Relaxed structures from a DFT study of Os on Si's site in Si3N4 (P63/m)

They can include metastable forms and reference structures, such as a clean host or a free molecule. Learned potentials proposed many of the starting structures, and made any amorphous part.

A periodic cell (N96OsSi71, charge -1, net moment 1 μB), relaxed in DD-r2SCAN (24.8% exact exchange):
168
Lattice="0 -13.1054 0 11.3496 -6.5527 0 -3.7832 6.5527 11.5686" pbc="T T T"
Os 10.836 -16.69 0.726
N 8.738 -15.406 0.724
Si 5.383 -14.609 0.721
Si 9.969 -14.131 0.722
N 5.178 -12.899 0.719
N 1.357 -11.07 0.724
N 8.94 -11.112 0.721
Si 7.344 -10.455 0.719
N 7.55 -8.755 0.722
N 4.804 -8.739 0.724
N 0.097 -8.344 0.719
Si 9.131 -8.079 0.725
Si 1.71 -7.938 0.725
Si 6.185 -7.711 0.725
N 8.882 -6.389 0.726
N 1.559 -6.228 0.728
N 5.119 -4.602 0.727
Si 3.564 -3.862 0.729
N 3.794 -2.159 0.726
N 1.013 -2.145 0.725
Si 2.41 -1.118 0.724
Si 2.152 -11.555 2.142
Si 7.806 -15.818 2.176
N 6.245 -15.054 2.153
N 2.379 -13.289 2.172
N 9.854 -13.267 2.197
Si 5.137 -11.956 2.165
Si 9.759 -11.553 2.179
N 6.551 -10.963 2.163
N 3.775 -10.922 2.179
Si 4.002 -9.225 2.175
N 2.461 -8.464 2.179
N 9.969 -8.515 2.178
N 6.134 -6.769 2.173
Si 8.888 -5.47 2.199
Si 1.398 -5.356 2.183
Si 5.954 -5.054 2.17
N 0.002 -4.35 2.171
N 7.532 -4.396 2.167
N 2.769 -4.321 2.194
Si 0.208 -2.638 2.171
N 10.291 -17.714 2.361
N 8.584 -15.296 3.621
Si 5.391 -14.611 3.605
Si 9.968 -14.266 3.61
N 5.189 -12.903 3.608
N 1.395 -11.119 3.64
N 8.939 -11.114 3.626
Si -0.215 -10.509 3.644
Si 7.344 -10.46 3.608
N -0.016 -8.766 3.593
N 7.546 -8.762 3.612
N 4.806 -8.736 3.624
Si 1.571 -8.074 3.602
Si 9.125 -8.093 3.633
Si 6.189 -7.71 3.62
N 1.391 -6.345 3.606
N 5.143 -4.592 3.623
Si 3.58 -3.863 3.631
N 1.017 -2.152 3.62
N 3.801 -2.162 3.62
Si 2.415 -1.128 3.611
N 8.851 -6.408 3.666
Si 5.156 -11.965 5.057
Si 2.208 -11.59 5.067
N 6.557 -10.963 5.05
N 3.792 -10.924 5.074
Si 3.99 -9.218 5.06
N 2.411 -8.512 5.056
N -1.402 -6.764 5.056
N 6.145 -6.766 5.067
Si 1.375 -5.408 5.057
Si 8.931 -5.426 5.074
Si -1.579 -5.042 5.058
Si 5.981 -5.05 5.062
N 0.005 -4.37 5.054
N 2.768 -4.383 5.065
N 7.563 -4.378 5.072
Si 0.209 -2.66 5.061
Si 7.779 -2.675 5.066
N -1.373 -1.972 5.074
N 6.205 -1.965 5.056
N 2.384 -0.203 5.068
N -1.012 2.128 5.11
N 8.581 -15.273 6.509
N 5.172 -12.916 6.492
N 1.377 -11.142 6.519
N 8.946 -11.146 6.5
Si -0.207 -10.457 6.525
Si 7.36 -10.463 6.49
N 0 -8.746 6.508
N 4.793 -8.725 6.508
N 7.561 -8.749 6.507
Si 1.584 -8.073 6.505
Si 9.144 -8.073 6.52
Si -1.371 -7.706 6.506
Si 6.188 -7.711 6.511
N 1.401 -6.355 6.501
N 8.955 -6.359 6.532
N 5.151 -4.597 6.507
Si 3.574 -3.898 6.511
N 1.009 -2.166 6.508
N 3.78 -2.192 6.51
Si 5.364 -1.52 6.5
Si 2.405 -1.151 6.508
Si 5.15 -11.979 7.947
N 6.557 -10.979 7.908
N -1.394 -6.757 7.947
Si 1.372 -5.411 7.948
N 0.009 -4.371 7.937
N 2.771 -4.406 7.948
N 6.195 -1.974 7.945
N 3.782 -10.931 7.955
Si 3.995 -9.229 7.951
N 2.423 -8.514 7.953
N 6.158 -6.764 7.957
Si -1.574 -5.038 7.951
Si 5.985 -5.042 7.951
N 7.569 -4.37 7.959
Si 0.206 -2.663 7.955
Si 7.778 -2.661 7.956
N -1.374 -1.961 7.967
N 2.363 -0.212 7.954
Si -2.409 1.145 7.968
Si 2.2 1.505 7.961
N -1.015 2.168 7.971
Si 7.351 -10.508 9.373
N 7.55 -8.764 9.421
N 0.019 -8.715 9.401
N 4.8 -8.743 9.395
Si 1.609 -8.058 9.405
Si -1.366 -7.682 9.406
Si 6.183 -7.713 9.404
N 1.407 -6.348 9.396
N -2.388 -4.567 9.377
N 5.153 -4.562 9.383
Si 3.559 -3.906 9.396
N 1.023 -2.184 9.393
N 3.763 -2.209 9.401
Si -2.213 -1.521 9.419
Si 5.343 -1.54 9.386
Si 2.406 -1.157 9.398
N 5.071 0.145 9.356
N -2.395 0.208 9.42
N 1.362 1.962 9.402
Si -0.201 2.689 9.398
N -2.766 4.402 9.398
N 6.508 -11.158 10.659
Si 4.023 -9.266 10.84
N -1.404 -6.737 10.844
N 6.068 -6.714 10.816
Si 1.353 -5.403 10.842
Si 5.975 -4.999 10.832
N -0.008 -4.369 10.834
N 2.768 -4.41 10.843
N 7.567 -4.35 10.844
Si 0.219 -2.672 10.842
Si 7.775 -2.638 10.846
N 6.186 -1.963 10.84
N -1.322 -1.911 10.841
N 2.351 -0.216 10.847
Si 5.107 1.083 10.822
Si -2.385 1.197 10.842
N -1.015 2.232 10.834
N 3.749 -10.949 10.856
N 2.462 -8.5 10.859
Si -1.632 -5.003 10.876
Si 2.171 1.499 10.853

A periodic cell (N96OsSi71, charge +1, net moment 1 μB), relaxed in r2SCAN:
168
Lattice="0 -13.173 0 11.4081 -6.5865 0 -3.8027 6.5865 11.6245" pbc="T T T"
Si 6.207 -7.761 0.627
N 8.624 -15.343 0.735
Si 5.39 -14.688 0.728
Si 10.033 -14.335 0.74
N 5.208 -12.964 0.729
N 1.374 -11.205 0.726
N 8.988 -11.196 0.743
Si -0.214 -10.514 0.729
Si 7.4 -10.504 0.73
N -0.003 -8.798 0.734
N 4.817 -8.772 0.705
N 7.605 -8.777 0.743
Si 1.587 -8.113 0.723
Si 9.204 -8.096 0.718
N 1.41 -6.388 0.724
N 8.989 -6.377 0.724
N 5.17 -4.569 0.698
Si 3.574 -3.893 0.714
N 1.037 -2.185 0.715
N 3.798 -2.183 0.728
Si 2.422 -1.144 0.721
N 6.157 -6.709 2.001
Si 6.005 -4.978 2.149
N 10.386 -17.62 2.19
Si 7.82 -15.815 2.188
N 6.226 -15.138 2.184
N 2.394 -13.372 2.176
N 10.02 -13.387 2.187
Si 5.175 -12.018 2.179
Si 9.838 -11.67 2.179
Si 2.213 -11.648 2.176
N 3.806 -10.967 2.18
N 6.593 -11.009 2.183
Si 4.012 -9.251 2.167
N 2.427 -8.558 2.175
N 10.089 -8.52 2.161
Si 1.392 -5.443 2.179
Si 8.957 -5.421 2.165
N 0.012 -4.396 2.18
N 2.787 -4.411 2.175
N 7.605 -4.359 2.187
Si 0.249 -2.688 2.167
N 8.628 -15.327 3.638
Si 5.391 -14.685 3.635
Si 10.043 -14.328 3.642
N 5.209 -12.962 3.635
N 9.004 -11.252 3.639
N 1.378 -11.198 3.628
Si 7.416 -10.606 3.637
Si -0.209 -10.508 3.631
N 7.771 -8.883 3.633
N 0.004 -8.794 3.636
N 4.807 -8.735 3.635
Si 1.597 -8.114 3.635
Si 9.323 -8.105 3.631
Os 6.422 -7.619 3.634
N 1.418 -6.389 3.634
N 8.845 -6.416 3.632
N 5.175 -4.619 3.635
Si 3.582 -3.907 3.633
N 1.037 -2.186 3.628
N 3.805 -2.194 3.632
Si 2.429 -1.148 3.625
Si 5.176 -12.018 5.09
Si 2.213 -11.647 5.079
N 3.806 -10.967 5.085
N 6.593 -11.009 5.09
Si 4.012 -9.251 5.102
N 2.427 -8.558 5.094
N -1.388 -6.801 5.098
Si 1.392 -5.443 5.09
Si 8.957 -5.42 5.1
Si -1.57 -5.084 5.1
Si 6.006 -4.977 5.12
N 0.012 -4.397 5.086
N 2.787 -4.411 5.091
N 7.606 -4.358 5.084
Si 0.248 -2.689 5.09
Si 7.821 -2.641 5.089
N 6.227 -1.965 5.087
N -1.319 -1.933 5.101
N 2.394 -0.198 5.074
N -1.023 2.14 5.072
N 6.157 -6.709 5.267
N 8.624 -15.341 6.544
N 5.207 -12.964 6.54
N 1.373 -11.202 6.528
N 8.988 -11.199 6.537
Si -0.215 -10.512 6.533
Si 7.401 -10.505 6.544
N -0.003 -8.796 6.537
N 7.604 -8.778 6.524
Si 1.587 -8.113 6.546
Si 9.203 -8.096 6.544
Si -1.374 -7.747 6.549
N 1.41 -6.387 6.545
N 8.989 -6.377 6.54
N 1.036 -2.187 6.541
N 3.798 -2.183 6.535
Si 5.39 -1.515 6.542
Si 2.421 -1.145 6.525
N 4.818 -8.773 6.565
Si 6.207 -7.761 6.641
N 5.171 -4.569 6.571
Si 3.575 -3.894 6.552
Si 5.181 -12.016 7.992
N 3.797 -10.98 7.997
N 6.586 -10.995 7.991
Si 4 -9.267 8.015
N 2.421 -8.56 8.001
N -1.407 -6.791 7.995
Si 1.378 -5.434 7.996
Si -1.592 -5.069 7.996
Si 6.007 -5.055 8.016
N -0.003 -4.393 7.988
N 2.777 -4.408 8.001
N 7.599 -4.387 7.993
Si 0.21 -2.679 7.985
Si 7.812 -2.669 7.993
N -1.376 -1.967 7.989
N 6.228 -1.964 7.992
N 2.385 -0.199 7.97
Si -2.431 1.158 7.998
Si 2.204 1.523 7.982
N -1.025 2.17 7.985
N 6.185 -6.784 8.05
Si 7.392 -10.501 9.448
N -0.006 -8.78 9.446
N 7.599 -8.783 9.447
Si -1.385 -7.74 9.446
N 1.409 -6.38 9.45
N -2.432 -4.614 9.443
N 1.014 -2.18 9.434
N 3.797 -2.192 9.444
Si -2.217 -1.519 9.444
Si 5.391 -1.516 9.443
Si 2.413 -1.156 9.406
N -2.4 0.204 9.445
N 5.207 0.208 9.443
N 1.367 1.979 9.429
Si -0.219 2.678 9.437
N -2.787 4.411 9.442
N 4.817 -8.767 9.462
Si 1.586 -8.105 9.451
Si 6.217 -7.744 9.486
N 5.173 -4.608 9.466
Si 3.587 -3.909 9.452
N 2.381 -0.197 10.842
Si 5.174 -12.015 10.891
N 3.795 -10.975 10.904
N 6.582 -11.004 10.901
Si 4.005 -9.259 10.911
N 2.424 -8.552 10.904
N -1.415 -6.788 10.894
N 6.197 -6.789 10.925
Si 1.379 -5.431 10.9
Si -1.596 -5.067 10.895
Si 6.014 -5.065 10.911
N -0.005 -4.394 10.893
N 2.782 -4.407 10.908
N 7.603 -4.391 10.901
Si 0.198 -2.682 10.88
Si 7.818 -2.676 10.893
N -1.382 -1.975 10.893
N 6.232 -1.964 10.897
Si -2.425 1.152 10.898
Si 2.202 1.531 10.877
N -1.027 2.178 10.89

A periodic cell (N96OsSi71), relaxed in r2SCAN:
168
Lattice="0 -13.173 0 11.4081 -6.5865 0 -3.8027 6.5865 11.6245" pbc="T T T"
N 8.626 -15.343 0.734
Si 5.391 -14.686 0.728
Si 10.037 -14.338 0.737
N 5.202 -12.964 0.726
N 1.373 -11.206 0.725
N 8.988 -11.191 0.744
Si -0.216 -10.517 0.732
Si 7.395 -10.492 0.734
N 0 -8.801 0.735
N 4.82 -8.798 0.698
N 7.594 -8.766 0.741
Si 1.595 -8.118 0.729
Si 9.195 -8.095 0.722
Si 6.178 -7.74 0.653
N 1.413 -6.389 0.725
N 8.994 -6.375 0.724
N 5.179 -4.538 0.693
Si 3.581 -3.889 0.715
N 1.041 -2.188 0.712
N 3.797 -2.177 0.728
Si 2.421 -1.142 0.722
N 6.086 -6.692 1.977
Si 6.005 -5.003 2.149
N 10.383 -17.625 2.192
Si 7.819 -15.816 2.189
N 6.232 -15.123 2.183
N 2.388 -13.369 2.176
N 10.029 -13.391 2.182
Si 5.173 -12.016 2.178
Si 9.839 -11.674 2.178
Si 2.219 -11.641 2.177
N 3.807 -10.966 2.178
N 6.599 -11.025 2.18
Si 4.042 -9.24 2.189
N 2.436 -8.56 2.177
N 10.102 -8.509 2.156
Si 1.398 -5.442 2.18
Si 8.944 -5.423 2.167
N 0.015 -4.397 2.178
N 2.79 -4.407 2.176
N 7.605 -4.353 2.188
Si 0.25 -2.687 2.166
N 8.63 -15.322 3.639
Si 5.392 -14.682 3.635
Si 10.048 -14.328 3.641
N 5.202 -12.961 3.634
N 9.005 -11.283 3.638
N 1.379 -11.197 3.628
Si 7.419 -10.612 3.636
Si -0.21 -10.51 3.631
N 7.82 -8.93 3.632
N 0.009 -8.795 3.636
N 4.848 -8.744 3.635
Si 1.608 -8.116 3.634
Si 9.324 -8.119 3.631
Os 6.526 -7.608 3.634
N 1.421 -6.388 3.634
N 8.827 -6.428 3.633
N 5.187 -4.587 3.635
Si 3.595 -3.906 3.633
N 1.04 -2.188 3.629
N 3.804 -2.188 3.632
Si 2.428 -1.145 3.626
Si 5.173 -12.016 5.09
Si 2.219 -11.641 5.08
N 3.807 -10.966 5.087
N 6.599 -11.025 5.092
Si 4.043 -9.24 5.08
N 2.437 -8.56 5.092
N -1.379 -6.805 5.102
Si 1.397 -5.442 5.089
Si 8.944 -5.423 5.099
Si -1.569 -5.088 5.099
Si 6.005 -5.002 5.121
N 0.014 -4.398 5.087
N 2.791 -4.408 5.092
N 7.605 -4.352 5.085
Si 0.249 -2.688 5.091
Si 7.82 -2.642 5.088
N 6.232 -1.95 5.088
N -1.307 -1.923 5.107
N 2.388 -0.196 5.075
N -1.026 2.136 5.071
N 6.085 -6.692 5.292
N 8.626 -15.34 6.545
N 5.202 -12.964 6.542
N 1.372 -11.204 6.529
N 8.986 -11.194 6.535
Si -0.216 -10.516 6.531
Si 7.395 -10.493 6.539
N 0.001 -8.799 6.538
N 7.593 -8.766 6.525
Si 1.596 -8.117 6.54
Si 9.193 -8.095 6.541
Si -1.37 -7.75 6.55
N 1.413 -6.389 6.543
N 8.994 -6.375 6.542
N 1.04 -2.19 6.543
N 3.797 -2.178 6.535
Si 5.391 -1.513 6.542
Si 2.42 -1.143 6.526
N 4.821 -8.799 6.571
Si 6.178 -7.74 6.615
N 5.181 -4.536 6.577
Si 3.582 -3.89 6.552
Si 5.18 -12.017 7.992
N 3.794 -10.987 8.004
N 6.586 -10.997 7.991
Si 4.002 -9.275 8.01
N 2.423 -8.562 8.001
N -1.407 -6.791 7.994
Si 1.38 -5.434 7.993
Si -1.594 -5.067 7.992
Si 6.004 -5.055 8.012
N -0.004 -4.395 7.985
N 2.778 -4.407 8
N 7.6 -4.387 7.998
Si 0.207 -2.679 7.985
Si 7.81 -2.67 7.992
N -1.38 -1.968 7.988
N 6.23 -1.958 7.994
N 2.378 -0.202 7.972
Si -2.432 1.158 7.998
Si 2.202 1.52 7.985
N -1.026 2.172 7.986
N 6.171 -6.783 8.052
Si 7.389 -10.498 9.447
N -0.006 -8.779 9.447
N 7.597 -8.781 9.449
Si 1.588 -8.105 9.449
Si -1.387 -7.74 9.446
N 1.409 -6.38 9.447
N -2.435 -4.615 9.442
N 1.011 -2.186 9.433
N 3.795 -2.191 9.442
Si -2.218 -1.52 9.444
Si 5.389 -1.516 9.445
Si 2.407 -1.156 9.412
N -2.398 0.205 9.446
N 5.208 0.208 9.445
N 1.367 1.982 9.43
Si -0.218 2.678 9.438
N -2.788 4.412 9.443
N 4.817 -8.773 9.462
Si 6.211 -7.743 9.48
N 5.174 -4.604 9.467
Si 3.587 -3.908 9.453
N 2.367 -0.197 10.841
Si 5.173 -12.015 10.894
N 3.794 -10.976 10.903
N 6.582 -11.004 10.9
Si 4.005 -9.261 10.911
N 2.427 -8.546 10.903
N -1.421 -6.789 10.893
N 6.196 -6.79 10.924
Si 1.379 -5.431 10.899
Si -1.599 -5.068 10.894
Si 6.012 -5.064 10.911
N -0.008 -4.401 10.884
N 2.783 -4.409 10.907
N 7.604 -4.392 10.902
Si 0.199 -2.689 10.884
Si 7.816 -2.675 10.894
N -1.383 -1.978 10.892
N 6.229 -1.964 10.899
Si -2.423 1.153 10.9
Si 2.199 1.53 10.883
N -1.027 2.18 10.891

A periodic cell (N96OsSi71, charge -1, net moment 1 μB), relaxed in r2SCAN:
168
Lattice="0 -13.173 0 11.4081 -6.5865 0 -3.8027 6.5865 11.6245" pbc="T T T"
Os 10.889 -16.775 0.729
N 8.777 -15.482 0.727
Si 5.409 -14.685 0.725
Si 10.021 -14.21 0.726
N 5.204 -12.966 0.723
N 8.985 -11.172 0.724
N 1.36 -11.124 0.728
Si 7.381 -10.51 0.723
N 4.829 -8.783 0.728
N 7.589 -8.8 0.726
N 0.1 -8.39 0.723
Si 9.178 -8.121 0.728
Si 1.722 -7.979 0.729
Si 6.217 -7.751 0.729
N 8.928 -6.423 0.729
N 1.565 -6.262 0.731
N 5.145 -4.626 0.731
Si 3.582 -3.882 0.733
N 1.017 -2.155 0.728
N 3.812 -2.171 0.729
Si 2.421 -1.123 0.728
Si 7.843 -15.899 2.187
N 6.275 -15.131 2.164
N 2.389 -13.357 2.182
N 9.905 -13.338 2.207
Si 5.163 -12.018 2.175
Si 2.162 -11.614 2.152
Si 9.81 -11.615 2.189
N 3.794 -10.978 2.188
N 6.585 -11.021 2.173
Si 4.024 -9.273 2.185
N 10.021 -8.558 2.189
N 2.476 -8.506 2.19
N 6.165 -6.804 2.183
Si 8.935 -5.496 2.206
Si 1.405 -5.384 2.193
Si 5.984 -5.08 2.181
N 0.001 -4.373 2.181
N 7.57 -4.418 2.178
N 2.783 -4.345 2.205
Si 0.208 -2.652 2.182
N 10.352 -17.813 2.369
N 8.628 -15.375 3.638
Si 5.418 -14.686 3.623
Si 10.019 -14.341 3.628
N 5.216 -12.969 3.626
N 8.984 -11.173 3.642
Si 7.383 -10.515 3.626
N -0.015 -8.81 3.61
N 4.832 -8.781 3.641
N 7.586 -8.807 3.63
Si 1.581 -8.115 3.62
Si 6.221 -7.75 3.638
N 1.399 -6.378 3.624
N 5.168 -4.617 3.641
Si 3.598 -3.884 3.649
N 1.021 -2.162 3.637
N 3.819 -2.173 3.637
Si 2.426 -1.134 3.628
N 1.404 -11.174 3.658
Si -0.214 -10.562 3.658
Si 9.173 -8.133 3.65
N 8.897 -6.44 3.682
Si 5.184 -12.027 5.082
Si 2.22 -11.649 5.092
N 3.812 -10.98 5.099
N 6.591 -11.02 5.075
Si 4.011 -9.266 5.085
N 2.425 -8.555 5.08
N -1.41 -6.799 5.081
N 6.176 -6.801 5.092
Si 8.978 -5.453 5.098
Si 1.382 -5.435 5.082
Si -1.587 -5.069 5.082
Si 6.011 -5.076 5.087
N 0.005 -4.393 5.079
N 2.782 -4.406 5.089
N 7.602 -4.4 5.097
Si 0.21 -2.674 5.086
Si 7.819 -2.689 5.091
N -1.379 -1.981 5.098
N 6.238 -1.975 5.081
N 2.395 -0.203 5.093
N -1.016 2.139 5.132
N 8.625 -15.351 6.541
N 5.2 -12.982 6.524
N 8.992 -11.204 6.531
Si 7.399 -10.517 6.523
N 0 -8.79 6.539
N 4.818 -8.77 6.54
N 7.601 -8.794 6.539
Si 1.592 -8.114 6.536
Si 6.22 -7.751 6.542
Si -1.379 -7.746 6.538
N 1.409 -6.388 6.533
N 5.177 -4.621 6.538
Si 3.592 -3.918 6.542
N 1.015 -2.177 6.539
N 3.799 -2.202 6.541
Si 5.392 -1.527 6.532
Si 2.417 -1.157 6.539
N 1.384 -11.2 6.551
Si -0.208 -10.511 6.555
Si 9.192 -8.114 6.552
N 9.002 -6.392 6.563
N 6.592 -11.036 7.948
Si 5.177 -12.04 7.987
N 3.801 -10.988 7.994
Si 4.015 -9.277 7.99
N 2.436 -8.557 7.991
N -1.402 -6.791 7.985
N 6.189 -6.799 7.996
Si 1.38 -5.438 7.986
Si -1.582 -5.064 7.989
Si 6.015 -5.069 7.99
N 0.01 -4.393 7.975
N 2.786 -4.429 7.987
N 7.607 -4.392 7.997
Si 0.207 -2.677 7.994
Si 7.818 -2.674 7.995
N -1.379 -1.97 8.005
N 6.228 -1.983 7.984
N 2.374 -0.212 7.993
Si -2.421 1.151 8.006
Si 2.211 1.513 7.999
N -1.021 2.179 8.008
Si 7.392 -10.561 9.421
N 0.018 -8.76 9.446
N 4.825 -8.788 9.441
Si 6.215 -7.754 9.45
N 1.414 -6.381 9.442
N -2.398 -4.589 9.422
N 5.179 -4.587 9.429
Si 3.578 -3.926 9.442
N 1.029 -2.196 9.438
N 3.783 -2.22 9.447
Si 5.371 -1.547 9.431
Si 2.418 -1.163 9.444
N 5.097 0.146 9.402
N 1.368 1.972 9.447
Si -0.203 2.702 9.443
N -2.781 4.425 9.443
N 7.59 -8.809 9.467
Si 1.616 -8.099 9.45
Si -1.375 -7.721 9.451
Si -2.223 -1.528 9.464
N -2.406 0.209 9.464
N 6.549 -11.223 10.712
N 3.769 -11.004 10.908
Si 4.041 -9.313 10.892
N 2.473 -8.543 10.911
N -1.413 -6.771 10.897
N 6.1 -6.75 10.869
Si 1.36 -5.431 10.894
Si -1.641 -5.028 10.928
Si 6.006 -5.028 10.885
N -0.009 -4.392 10.888
N 2.782 -4.434 10.895
N 7.606 -4.373 10.897
Si 0.221 -2.686 10.894
Si 7.814 -2.651 10.899
N 6.218 -1.973 10.892
N -1.326 -1.919 10.893
N 2.362 -0.217 10.899
Si 5.134 1.091 10.877
Si -2.398 1.203 10.894
Si 2.182 1.507 10.905
N -1.02 2.242 10.886
